Relaxed surfaces of Er2Ni2Mg (P4/mbm)

Miller indices refer to the conventional cell with roughly a = 7.3 Å, c = 3.7 Å. A slab's termination, or an adsorbate's site, needn't be the most stable one. Unless it was free, the lattice is the bulk crystal's, which may come from another functional.

A (110) slab (8 Er, 4 Mg and 8 Ni atoms), relaxed in RPBE with the first 13 atoms held:
20
Lattice="3.7257 0 0 0 10.488 0 0 0 24.9367" pbc="T T F"
Mg 0 0.26 6.447
Mg 0 4.984 6.447
Er 1.863 7.866 7.298
Ni 0 2.622 7.818
Ni 0 6.562 8.84
Ni 0 9.17 8.84
Er 1.863 0.857 9.034
Er 1.863 4.387 9.034
Ni 0 2.622 10.285
Er 1.863 7.866 10.803
Mg 0 0 11.634
Mg 0 5.244 11.634
Er 1.863 2.622 12.465
Ni 0 7.866 12.944
Ni 0 1.37 14.261
Ni 0 3.874 14.261
Er 1.863 6.073 14.306
Er 1.863 9.659 14.306
Ni 0 7.866 15.357
Er 1.863 2.622 15.833

A (110) slab with N added as an adsorbate (16 Er, 8 Mg, 1 N and 16 Ni atoms), relaxed in RPBE with the first 26 atoms held:
41
Lattice="7.4514 0 0 0 10.488 0 0 0 24.9367" pbc="T T F"
Mg 0 0.26 6.447
Mg 3.726 0.26 6.447
Mg 0 4.984 6.447
Mg 3.726 4.984 6.447
Er 1.863 7.866 7.298
Er 5.589 7.866 7.298
Ni 0 2.622 7.818
Ni 3.726 2.622 7.818
Ni 0 6.562 8.84
Ni 3.726 6.562 8.84
Ni 0 9.17 8.84
Ni 3.726 9.17 8.84
Er 1.863 0.857 9.034
Er 5.589 0.857 9.034
Er 1.863 4.387 9.034
Er 5.589 4.387 9.034
Ni 0 2.622 10.285
Ni 3.726 2.622 10.285
Er 1.863 7.866 10.803
Er 5.589 7.866 10.803
Mg 0 0 11.634
Mg 3.726 0 11.634
Mg 0 5.244 11.634
Mg 3.726 5.244 11.634
Er 1.863 2.622 12.465
Er 5.589 2.622 12.465
Ni 3.755 7.831 12.937
Ni 7.422 7.831 12.937
Ni 3.79 1.279 14.215
Ni 7.387 1.279 14.215
Er 1.863 9.618 14.228
Ni 3.812 3.873 14.297
Ni 7.365 3.873 14.297
Er 1.863 6.146 14.316
Er 5.589 6.088 14.32
Er 5.589 9.637 14.298
N 1.863 3.926 14.477
Ni 3.753 7.902 15.388
Ni 7.424 7.902 15.388
Er 5.589 2.547 15.848
Er 1.863 2.311 15.887

A (110) slab with N added as an adsorbate (16 Er, 8 Mg, 1 N and 16 Ni atoms), relaxed in RPBE with the first 24 atoms held:
41
Lattice="7.4514 0 0 0 10.488 0 0 0 24.9367" pbc="T T F"
Er 1.863 2.622 6.601
Er 5.589 2.622 6.601
Ni 0 7.866 7.045
Ni 3.726 7.866 7.045
Er 1.863 6.076 8.118
Er 5.589 6.076 8.118
Er 1.863 9.656 8.118
Er 5.589 9.656 8.118
Ni 0 1.37 8.174
Ni 3.726 1.37 8.174
Ni 0 3.874 8.174
Ni 3.726 3.874 8.174
Ni 0 7.866 9.454
Ni 3.726 7.866 9.454
Er 1.863 2.622 9.972
Er 5.589 2.622 9.972
Mg 0 0 10.803
Mg 3.726 0 10.803
Mg 0 5.244 10.803
Mg 3.726 5.244 10.803
Er 1.863 7.866 11.634
Er 5.589 7.866 11.634
Ni 0 2.622 12.152
Ni 3.726 2.622 12.152
Er 5.589 0.775 13.375
Er 1.863 0.875 13.412
Er 5.589 4.387 13.396
Ni 3.822 6.623 13.361
Ni 7.355 6.623 13.361
Ni 0.061 9.114 13.643
Ni 3.665 9.114 13.643
Er 1.863 4.436 13.684
Ni 3.883 2.498 14.6
Ni 7.294 2.498 14.6
Er 5.589 7.814 15.102
Er 1.863 7.551 15.284
N 1.863 5.433 15.732
Mg 3.731 0.141 15.977
Mg 7.446 0.141 15.977
Mg 3.829 4.87 16.097
Mg 7.349 4.87 16.097

A (110) slab with N added as an adsorbate (16 Er, 8 Mg, 1 N and 16 Ni atoms), relaxed in RPBE with the first 26 atoms held:
41
Lattice="7.4514 0 0 0 10.488 0 0 0 24.9367" pbc="T T F"
Mg 0 0.26 6.447
Mg 3.726 0.26 6.447
Mg 0 4.984 6.447
Mg 3.726 4.984 6.447
Er 1.863 7.866 7.298
Er 5.589 7.866 7.298
Ni 0 2.622 7.818
Ni 3.726 2.622 7.818
Ni 0 6.562 8.84
Ni 3.726 6.562 8.84
Ni 0 9.17 8.84
Ni 3.726 9.17 8.84
Er 1.863 0.857 9.034
Er 5.589 0.857 9.034
Er 1.863 4.387 9.034
Er 5.589 4.387 9.034
Ni 0 2.622 10.285
Ni 3.726 2.622 10.285
Er 1.863 7.866 10.803
Er 5.589 7.866 10.803
Mg 0 0 11.634
Mg 3.726 0 11.634
Mg 0 5.244 11.634
Mg 3.726 5.244 11.634
Er 1.863 2.622 12.465
Er 5.589 2.622 12.465
Ni 3.722 7.844 12.974
Ni 0.003 7.892 12.993
Ni 0.002 3.963 13.837
Ni 0.002 1.397 14.202
Ni 3.731 1.51 14.272
Ni 3.738 3.954 14.282
Er 1.887 9.735 14.298
Er 5.562 9.739 14.295
Er 5.699 6.101 14.506
Er 1.73 6.077 14.558
Ni 3.73 7.921 15.36
Ni 7.443 8.104 15.408
N 0.043 4.523 15.718
Er 1.675 2.969 15.88
Er 5.819 2.999 15.878
